Relaxed structures from a DFT study of Pt on Si's site in Si (Fd-3m)

They can include metastable forms and reference structures, such as a clean host or a free molecule. Learned potentials proposed many of the starting structures, and made any amorphous part.

A periodic cell (PtSi215, charge +2), relaxed in HSE06:
216
Lattice="16.3327 0 0 0 0 16.3327 0 -16.3327 0" pbc="T T T"
Si 0.681 -15.651 0.686
Si 6.122 -15.65 0.678
Si 11.568 -15.652 0.682
Si 3.404 -12.928 0.681
Si 8.846 -12.929 0.681
Si 14.291 -12.929 0.682
Si 0.682 -10.21 0.678
Si 6.125 -10.207 0.681
Si 11.568 -10.207 0.681
Si 3.403 -7.486 0.681
Si 8.846 -7.486 0.681
Si 14.289 -7.483 0.678
Si 0.68 -4.764 0.682
Si 6.125 -4.764 0.681
Si 11.567 -4.765 0.681
Si 3.403 -2.041 0.683
Si 8.849 -2.043 0.678
Si 14.29 -2.042 0.686
Si 4.765 -14.291 2.041
Si 10.207 -14.291 2.042
Si 15.652 -14.289 2.041
Si 2.041 -11.568 2.041
Si 7.486 -11.568 2.041
Si 12.93 -11.568 2.042
Si 4.764 -8.847 2.041
Si 10.207 -8.847 2.041
Si 15.652 -8.847 2.041
Si 2.041 -6.126 2.042
Si 7.486 -6.125 2.041
Si 12.93 -6.126 2.041
Si 4.765 -3.403 2.042
Si 10.207 -3.403 2.041
Si 15.652 -3.405 2.041
Si 2.043 -0.68 2.041
Si 7.485 -0.68 2.042
Si 12.927 -0.68 2.041
Si 3.403 -15.652 3.4
Si 8.849 -15.65 3.405
Si 14.29 -15.651 3.397
Si 0.68 -12.929 3.401
Si 6.125 -12.929 3.402
Si 11.567 -12.928 3.402
Si 3.403 -10.207 3.402
Si 8.846 -10.207 3.402
Si 14.289 -10.211 3.405
Si 0.682 -7.483 3.405
Si 6.125 -7.486 3.402
Si 11.568 -7.486 3.402
Si 3.404 -4.765 3.402
Si 8.846 -4.764 3.402
Si 14.291 -4.764 3.4
Si 0.681 -2.042 3.397
Si 6.122 -2.043 3.405
Si 11.568 -2.041 3.401
Si 2.048 -14.285 4.756
Si 7.486 -14.291 4.762
Si 12.932 -14.294 4.761
Si 4.765 -11.567 4.762
Si 10.208 -11.569 4.764
Si 15.658 -11.573 4.767
Si 2.041 -8.846 4.763
Si 7.486 -8.847 4.763
Si 12.93 -8.848 4.763
Si 4.763 -6.125 4.763
Si 10.206 -6.126 4.762
Si 15.645 -6.121 4.767
Si 2.039 -3.4 4.761
Si 7.485 -3.403 4.763
Si 12.923 -3.409 4.756
Si 4.759 -0.674 4.768
Si 10.211 -0.687 4.767
Si 15.652 -0.681 4.752
Si 0.68 -15.652 6.106
Si 6.126 -15.652 6.124
Si 11.57 -15.64 6.126
Si 3.404 -12.929 6.123
Si 8.846 -12.928 6.123
Si 14.279 -12.932 6.126
Si 0.68 -10.206 6.124
Si 6.125 -10.207 6.124
Si 11.567 -10.207 6.123
Si 3.404 -7.486 6.123
Si 8.846 -7.486 6.124
Si 14.291 -7.488 6.124
Si 0.692 -4.762 6.127
Si 6.125 -4.765 6.123
Si 11.567 -4.765 6.123
Si 3.4 -2.053 6.127
Si 8.845 -2.041 6.124
Si 14.291 -2.042 6.106
Si 4.771 -14.285 7.479
Si 10.205 -14.294 7.488
Si 15.683 -14.29 7.485
Si 2.048 -11.561 7.479
Si 7.486 -11.568 7.485
Si 12.932 -11.566 7.488
Si 4.765 -8.846 7.485
Si 10.207 -8.847 7.485
Si 15.652 -8.847 7.484
Si 2.039 -6.127 7.488
Si 7.485 -6.125 7.485
Si 12.923 -6.132 7.479
Si 4.766 -3.4 7.488
Si 10.201 -3.409 7.479
Si 15.621 -3.403 7.485
Si 7.486 -0.68 7.484
Si 12.929 -0.711 7.485
Si 2.042 -0.65 7.485
Si 3.42 -15.652 8.847
Si 8.841 -15.651 8.846
Si 14.279 -15.64 8.834
Si 0.68 -12.911 8.847
Si 6.127 -12.929 8.847
Si 11.57 -12.932 8.835
Si 3.404 -10.206 8.847
Si 8.849 -10.21 8.845
Si 14.29 -10.202 8.846
Si 0.681 -7.491 8.846
Si 6.122 -7.483 8.845
Si 11.568 -7.488 8.847
Si 3.4 -4.762 8.835
Si 8.845 -4.764 8.847
Si 14.291 -4.782 8.847
Si 0.692 -2.053 8.835
Si 6.13 -2.042 8.846
Si 11.551 -2.041 8.847
Si 2.042 -14.29 10.177
Si 7.486 -14.289 10.208
Si 12.929 -14.29 10.239
Si 4.76 -11.573 10.201
Si 10.211 -11.573 10.214
Si 15.652 -11.557 10.208
Si 2.044 -8.847 10.208
Si 7.485 -8.847 10.208
Si 12.927 -8.847 10.208
Si 4.76 -6.121 10.214
Si 10.211 -6.121 10.201
Si 15.652 -6.136 10.208
Si 2.042 -3.403 10.239
Si 7.486 -3.405 10.208
Si 12.929 -3.403 10.177
Si 4.775 -0.68 10.208
Si 10.196 -0.68 10.208
Pt 15.651 -0.68 10.208
Si 6.13 -15.651 11.57
Si 11.551 -15.652 11.569
Si 0.692 -15.64 11.581
Si 3.4 -12.932 11.581
Si 8.845 -12.929 11.569
Si 14.291 -12.912 11.569
Si 0.681 -10.202 11.57
Si 6.122 -10.211 11.571
Si 11.568 -10.206 11.569
Si 3.403 -7.488 11.569
Si 8.849 -7.483 11.571
Si 14.29 -7.491 11.57
Si 0.68 -4.782 11.569
Si 6.127 -4.764 11.569
Si 11.57 -4.762 11.581
Si 14.279 -2.054 11.581
Si 3.42 -2.042 11.569
Si 8.841 -2.042 11.57
Si 4.766 -14.294 12.927
Si 10.201 -14.285 12.936
Si 15.621 -14.29 12.931
Si 2.039 -11.566 12.927
Si 7.485 -11.568 12.93
Si 12.923 -11.562 12.936
Si 4.765 -8.848 12.93
Si 10.207 -8.846 12.93
Si 15.652 -8.847 12.932
Si 2.048 -6.132 12.936
Si 7.486 -6.126 12.93
Si 12.932 -6.127 12.927
Si 4.771 -3.409 12.936
Si 10.205 -3.4 12.927
Si 15.683 -3.403 12.931
Si 2.042 -0.711 12.93
Si 7.486 -0.68 12.932
Si 12.929 -0.65 12.931
Si 8.845 -15.652 14.292
Si 14.291 -15.652 14.309
Si 3.4 -15.64 14.289
Si 0.692 -12.932 14.289
Si 6.125 -12.928 14.293
Si 11.567 -12.929 14.292
Si 3.404 -10.207 14.293
Si 8.846 -10.207 14.292
Si 14.291 -10.206 14.292
Si 0.68 -7.488 14.292
Si 6.125 -7.487 14.292
Si 11.567 -7.486 14.293
Si 3.404 -4.765 14.292
Si 8.846 -4.765 14.293
Si 14.279 -4.762 14.289
Si 11.57 -2.053 14.289
Si 0.68 -2.041 14.309
Si 6.127 -2.041 14.292
Si 15.645 -11.573 15.648
Si 15.658 -6.121 15.648
Si 4.76 -0.687 15.648
Si 10.211 -0.674 15.648
Si 2.039 -14.293 15.655
Si 7.485 -14.291 15.653
Si 12.923 -14.285 15.659
Si 4.763 -11.569 15.652
Si 10.206 -11.567 15.654
Si 2.041 -8.847 15.653
Si 7.486 -8.847 15.653
Si 12.93 -8.846 15.653
Si 4.765 -6.126 15.654
Si 10.208 -6.125 15.652
Si 2.048 -3.409 15.659
Si 7.486 -3.403 15.653
Si 12.932 -3.4 15.655
Si 15.652 -0.68 15.663

A periodic cell (PtSi215, charge +1, net moment 1 μB), relaxed in HSE06:
216
Lattice="16.3327 0 0 0 0 16.3327 0 -16.3327 0" pbc="T T T"
Si 0.685 -15.66 0.681
Si 6.126 -15.65 0.679
Si 11.571 -15.652 0.68
Si 3.403 -12.93 0.676
Si 8.847 -12.927 0.68
Si 14.291 -12.933 0.68
Si 0.679 -10.21 0.679
Si 6.121 -10.2 0.681
Si 11.566 -10.208 0.68
Si 3.401 -7.484 0.682
Si 8.839 -7.482 0.681
Si 14.289 -7.487 0.679
Si 0.682 -4.765 0.682
Si 6.123 -4.762 0.682
Si 11.569 -4.764 0.676
Si 3.404 -2.043 0.682
Si 8.849 -2.04 0.679
Si 14.299 -2.046 0.681
Si 4.765 -14.291 2.041
Si 10.209 -14.29 2.039
Si 15.654 -14.296 2.037
Si 2.04 -11.569 2.041
Si 7.484 -11.564 2.037
Si 12.929 -11.57 2.039
Si 4.761 -8.84 2.047
Si 10.203 -8.845 2.037
Si 15.65 -8.849 2.04
Si 2.042 -6.125 2.044
Si 7.479 -6.122 2.047
Si 12.93 -6.127 2.041
Si 4.763 -3.403 2.044
Si 10.208 -3.401 2.041
Si 15.659 -3.406 2.047
Si 2.044 -0.687 2.047
Si 7.488 -0.678 2.04
Si 12.935 -0.682 2.037
Si 3.403 -15.656 3.406
Si 8.849 -15.65 3.401
Si 14.294 -15.655 3.4
Si 0.681 -12.934 3.398
Si 6.124 -12.926 3.398
Si 11.569 -12.93 3.402
Si 3.402 -10.205 3.405
Si 8.844 -10.205 3.4
Si 14.289 -10.21 3.401
Si 0.679 -7.487 3.401
Si 6.118 -7.479 3.414
Si 11.565 -7.486 3.398
Si 3.403 -4.764 3.406
Si 8.844 -4.763 3.406
Si 14.294 -4.764 3.405
Si 0.687 -2.048 3.414
Si 6.126 -2.041 3.402
Si 11.573 -2.042 3.398
Si 2.043 -14.292 4.761
Si 7.488 -14.284 4.758
Si 12.932 -14.293 4.76
Si 4.762 -11.568 4.761
Si 10.206 -11.567 4.76
Si 15.65 -11.576 4.758
Si 2.029 -8.847 4.768
Si 7.483 -8.844 4.765
Si 12.923 -8.849 4.758
Si 4.754 -6.115 4.781
Si 10.207 -6.123 4.761
Si 15.652 -6.137 4.768
Si 2.051 -3.413 4.781
Si 7.485 -3.391 4.769
Si 12.93 -3.404 4.761
Si 4.776 -0.681 4.769
Si 10.215 -0.678 4.758
Si 15.655 -0.683 4.765
Si 11.573 -15.651 6.124
Si 0.68 -15.65 6.121
Si 6.13 -15.643 6.124
Si 3.403 -12.93 6.122
Si 8.848 -12.926 6.124
Si 14.29 -12.934 6.124
Si 0.675 -10.218 6.124
Si 6.125 -10.21 6.121
Si 11.565 -10.209 6.124
Si 3.401 -7.484 6.142
Si 8.849 -7.486 6.121
Si 14.281 -7.491 6.123
Si 0.682 -4.765 6.141
Si 6.123 -4.763 6.143
Si 11.569 -4.764 6.122
Si 3.404 -2.044 6.143
Si 8.856 -2.036 6.124
Si 14.289 -2.041 6.121
Si 4.766 -14.285 7.484
Si 10.217 -14.282 7.482
Si 15.654 -14.293 7.485
Si 2.039 -11.575 7.484
Si 7.484 -11.567 7.485
Si 12.921 -11.578 7.482
Si 4.756 -8.857 7.484
Si 15.614 -8.885 7.473
Si 10.206 -8.845 7.485
Si 1.964 -6.202 7.533
Si 7.497 -6.117 7.484
Si 12.924 -6.128 7.484
Si 10.214 -3.4 7.484
Si 15.641 -3.411 7.484
Si 4.84 -3.327 7.535
Si 2.049 -0.67 7.484
Si 12.932 -0.682 7.485
Si 7.524 -0.642 7.473
Pt 3.402 -4.765 8.737
Si 14.303 -15.664 8.842
Si 3.407 -15.643 8.847
Si 0.679 -12.932 8.847
Si 6.126 -12.928 8.847
Si 11.569 -12.93 8.849
Si 3.398 -10.217 8.847
Si 8.835 -10.196 8.842
Si 6.105 -7.466 8.817
Si 11.566 -7.487 8.847
Si 8.856 -4.759 8.847
Si 14.282 -4.768 8.847
Si 0.7 -2.061 8.817
Si 11.571 -2.04 8.847
Si 8.867 -15.632 8.853
Si 14.27 -10.229 8.853
Si 0.616 -7.55 8.868
Si 6.189 -1.978 8.869
Si 2.043 -14.288 10.208
Si 7.49 -14.284 10.208
Si 12.937 -14.298 10.208
Si 4.762 -11.571 10.208
Si 10.201 -11.562 10.208
Si 15.648 -11.576 10.208
Si 2.029 -8.867 10.208
Si 12.923 -8.851 10.208
Si 7.469 -8.83 10.212
Si 4.728 -6.087 10.178
Si 10.211 -6.123 10.208
Si 15.631 -6.137 10.208
Si 2.079 -3.44 10.177
Si 7.507 -3.39 10.208
Si 12.927 -3.404 10.208
Si 4.776 -0.66 10.208
Si 10.215 -0.676 10.208
Si 15.669 -0.697 10.212
Si 3.375 -7.472 11.544
Si 0.693 -4.791 11.545
Si 6.113 -4.736 11.545
Si 3.43 -2.054 11.545
Si 0.687 -15.656 11.564
Si 11.575 -15.652 11.571
Si 6.132 -15.64 11.578
Si 3.403 -12.93 11.572
Si 8.847 -12.924 11.571
Si 14.291 -12.936 11.571
Si 0.673 -10.22 11.577
Si 6.118 -10.204 11.564
Si 11.563 -10.208 11.571
Si 8.843 -7.479 11.565
Si 14.279 -7.494 11.578
Si 11.569 -4.764 11.572
Si 8.859 -2.034 11.578
Si 14.295 -2.048 11.564
Si 4.765 -14.286 12.934
Si 10.21 -14.289 12.929
Si 15.654 -14.297 12.93
Si 2.04 -11.574 12.934
Si 7.484 -11.563 12.93
Si 12.928 -11.571 12.929
Si 15.649 -8.85 12.932
Si 4.762 -8.834 12.915
Si 10.202 -8.845 12.93
Si 2.039 -6.127 12.935
Si 7.474 -6.123 12.915
Si 12.925 -6.126 12.934
Si 4.766 -3.4 12.936
Si 10.213 -3.401 12.934
Si 15.665 -3.404 12.915
Si 2.043 -0.693 12.915
Si 7.489 -0.677 12.932
Si 12.936 -0.682 12.93
Si 3.408 -15.661 14.283
Si 14.295 -15.656 14.292
Si 8.85 -15.649 14.292
Si 0.681 -12.937 14.294
Si 6.124 -12.923 14.294
Si 11.569 -12.93 14.291
Si 3.397 -10.199 14.283
Si 8.843 -10.204 14.292
Si 14.288 -10.211 14.292
Si 0.676 -7.49 14.294
Si 6.117 -7.478 14.283
Si 11.562 -7.485 14.294
Si 3.403 -4.764 14.291
Si 8.838 -4.758 14.283
Si 14.3 -4.77 14.283
Si 0.688 -2.049 14.283
Si 6.129 -2.037 14.294
Si 11.576 -2.042 14.294
Si 2.043 -14.301 15.649
Si 4.762 -11.559 15.649
Si 7.48 -8.841 15.648
Si 10.198 -6.124 15.649
Si 12.94 -3.404 15.649
Si 15.658 -0.686 15.648
Si 7.487 -14.288 15.652
Si 12.931 -14.292 15.65
Si 10.207 -11.568 15.65
Si 15.651 -11.573 15.651
Si 2.041 -8.846 15.653
Si 12.926 -8.848 15.651
Si 4.762 -6.123 15.653
Si 15.653 -6.126 15.653
Si 2.044 -3.405 15.653
Si 7.485 -3.402 15.654
Si 4.765 -0.681 15.653
Si 10.211 -0.679 15.652

A periodic cell (PtSi215), relaxed in HSE06:
216
Lattice="16.3327 0 0 0 0 16.3327 0 -16.3327 0" pbc="T T T"
Si 0.744 -15.641 0.676
Si 6.125 -15.644 0.68
Si 11.508 -15.643 0.684
Si 3.416 -12.914 0.681
Si 8.834 -12.915 0.68
Si 14.291 -12.947 0.68
Si 0.673 -10.209 0.679
Si 6.125 -10.2 0.68
Si 11.576 -10.209 0.681
Si 3.405 -7.491 0.674
Si 8.844 -7.492 0.686
Si 14.291 -7.472 0.68
Si 0.725 -4.758 0.654
Si 6.125 -4.772 0.68
Si 11.523 -4.761 0.706
Si 3.426 -2.041 0.676
Si 8.823 -2.042 0.685
Pt 14.292 -1.919 0.677
Si 15.709 -3.317 1.916
Si 4.772 -14.278 2.043
Si 15.644 -14.334 2.022
Si 2.028 -11.578 2.039
Si 7.483 -11.555 2.044
Si 12.933 -11.577 2.04
Si 4.754 -8.854 2.042
Si 10.217 -8.844 2.042
Si 15.647 -8.842 2.038
Si 2.055 -6.127 2.04
Si 7.472 -6.14 2.045
Si 12.928 -6.105 2.036
Si 4.773 -3.406 2.043
Si 12.752 -0.782 2.019
Si 2.085 -0.668 2.043
Si 7.474 -0.676 2.047
Si 10.176 -14.273 2.052
Si 10.152 -3.415 2.063
Si 14.257 -15.741 3.322
Si 14.299 -4.678 3.316
Si 3.425 -15.641 3.412
Si 8.827 -15.645 3.412
Si 0.664 -12.955 3.391
Si 6.125 -12.917 3.406
Si 11.567 -12.935 3.4
Si 3.385 -10.211 3.4
Si 8.855 -10.204 3.405
Si 14.29 -10.21 3.4
Si 0.674 -7.473 3.393
Si 6.114 -7.497 3.406
Si 11.576 -7.476 3.402
Si 3.409 -4.765 3.402
Si 8.814 -4.782 3.42
Si 0.703 -2.023 3.377
Si 6.122 -2.042 3.41
Si 11.466 -2.057 3.46
Si 12.928 -14.333 4.723
Si 15.641 -6.078 4.717
Si 12.923 -3.392 4.743
Si 15.641 -0.692 4.734
Si 2.038 -14.294 4.76
Si 7.476 -14.281 4.772
Si 4.754 -11.563 4.764
Si 10.213 -11.569 4.767
Si 15.648 -11.58 4.755
Si 2.029 -8.842 4.759
Si 7.487 -8.849 4.766
Si 12.931 -8.844 4.761
Si 4.761 -6.13 4.768
Si 10.206 -6.126 4.766
Si 2.044 -3.403 4.753
Si 7.471 -3.406 4.779
Si 4.77 -0.677 4.774
Si 10.154 -0.67 4.806
Si 0.667 -15.659 6.106
Si 11.566 -15.656 6.123
Si 6.125 -15.648 6.137
Si 14.283 -12.953 6.102
Si 3.396 -12.929 6.123
Si 8.85 -12.928 6.129
Si 0.672 -10.211 6.118
Si 6.123 -10.208 6.124
Si 11.573 -10.206 6.127
Si 3.394 -7.488 6.123
Si 8.848 -7.487 6.129
Si 14.293 -7.462 6.1
Si 0.674 -4.756 6.11
Si 6.115 -4.768 6.135
Si 11.576 -4.763 6.116
Si 3.398 -2.038 6.122
Si 14.287 -2.043 6.112
Si 8.821 -2.047 6.153
Si 4.756 -14.287 7.487
Si 10.215 -14.288 7.489
Si 15.648 -14.296 7.477
Si 2.037 -11.565 7.483
Si 7.485 -11.568 7.487
Si 12.932 -11.578 7.479
Si 4.762 -8.845 7.484
Si 10.21 -8.847 7.491
Si 15.647 -8.838 7.472
Si 2.031 -6.123 7.477
Si 7.489 -6.124 7.491
Si 12.931 -6.123 7.483
Si 4.754 -3.403 7.489
Si 10.216 -3.403 7.485
Si 15.646 -3.401 7.479
Si 2.029 -0.681 7.477
Si 7.48 -0.676 7.504
Si 12.932 -0.682 7.482
Si 3.392 -15.652 8.84
Si 14.291 -15.654 8.847
Si 0.675 -12.93 8.839
Si 6.125 -12.93 8.847
Si 3.402 -10.208 8.844
Si 8.848 -10.208 8.849
Si 14.291 -10.206 8.847
Si 0.675 -7.485 8.843
Si 6.125 -7.486 8.847
Si 3.391 -4.765 8.845
Si 8.859 -4.765 8.848
Si 14.291 -4.763 8.847
Si 0.674 -2.042 8.844
Si 6.125 -2.044 8.846
Si 11.576 -2.042 8.849
Si 8.858 -15.652 8.854
Si 11.575 -12.93 8.854
Si 11.575 -7.485 8.85
Si 2.035 -14.288 10.204
Si 7.494 -14.287 10.206
Si 12.935 -14.296 10.217
Si 4.765 -11.568 10.206
Si 10.213 -11.566 10.211
Si 15.65 -11.578 10.214
Si 2.039 -8.847 10.203
Si 7.488 -8.845 10.209
Si 12.935 -8.838 10.221
Si 4.76 -6.124 10.203
Si 10.218 -6.123 10.216
Si 15.651 -6.123 10.211
Si 2.034 -3.402 10.209
Si 7.495 -3.403 10.204
Si 12.936 -3.401 10.214
Si 4.77 -0.676 10.189
Si 10.221 -0.681 10.217
Si 15.651 -0.682 10.211
Si 3.429 -2.047 11.54
Si 0.684 -15.656 11.57
Si 11.583 -15.659 11.588
Si 6.125 -15.648 11.557
Si 14.299 -12.953 11.592
Si 3.4 -12.928 11.564
Si 8.854 -12.929 11.571
Si 0.677 -10.205 11.566
Si 6.127 -10.208 11.569
Si 11.578 -10.211 11.576
Si 3.402 -7.487 11.565
Si 8.855 -7.488 11.57
Si 14.289 -7.462 11.594
Si 0.673 -4.762 11.578
Si 6.135 -4.768 11.558
Si 11.576 -4.756 11.583
Si 8.851 -2.039 11.571
Si 14.295 -2.043 11.581
Si 4.774 -14.281 12.921
Si 10.212 -14.294 12.934
Si 2.036 -11.569 12.926
Si 7.496 -11.563 12.93
Si 12.935 -11.581 12.938
Si 4.762 -8.849 12.928
Si 10.221 -8.842 12.934
Si 15.651 -8.843 12.932
Si 2.043 -6.126 12.928
Si 7.488 -6.13 12.925
Si 4.778 -3.406 12.914
Si 10.206 -3.403 12.94
Si 2.096 -0.67 12.887
Si 7.48 -0.678 12.919
Si 15.655 -14.332 12.97
Si 12.941 -6.078 12.977
Si 15.659 -3.392 12.951
Si 12.941 -0.692 12.96
Si 0.785 -2.056 14.233
Si 3.423 -15.645 14.281
Si 8.825 -15.641 14.281
Si 11.586 -12.955 14.303
Si 0.683 -12.935 14.293
Si 6.125 -12.917 14.287
Si 3.395 -10.204 14.289
Si 8.864 -10.211 14.293
Si 14.292 -10.21 14.294
Si 0.674 -7.476 14.292
Si 6.136 -7.497 14.287
Si 11.576 -7.473 14.301
Si 3.435 -4.781 14.274
Si 8.84 -4.765 14.292
Si 6.127 -2.042 14.283
Si 11.547 -2.024 14.316
Si 14.326 -15.74 14.371
Si 14.282 -4.678 14.378
Si 2.075 -14.271 15.641
Si 4.767 -11.555 15.649
Si 4.777 -6.14 15.648
Si 2.097 -3.414 15.63
Si 4.776 -0.675 15.646
Si 7.478 -14.278 15.651
Si 12.939 -14.334 15.671
Si 10.222 -11.579 15.655
Si 15.649 -11.577 15.654
Si 7.496 -8.854 15.652
Si 2.032 -8.844 15.651
Si 12.935 -8.842 15.655
Si 10.193 -6.128 15.654
Si 15.654 -6.105 15.658
Si 7.477 -3.406 15.65
Si 15.834 -0.777 15.673
Si 10.165 -0.668 15.65
Si 12.87 -3.319 15.779
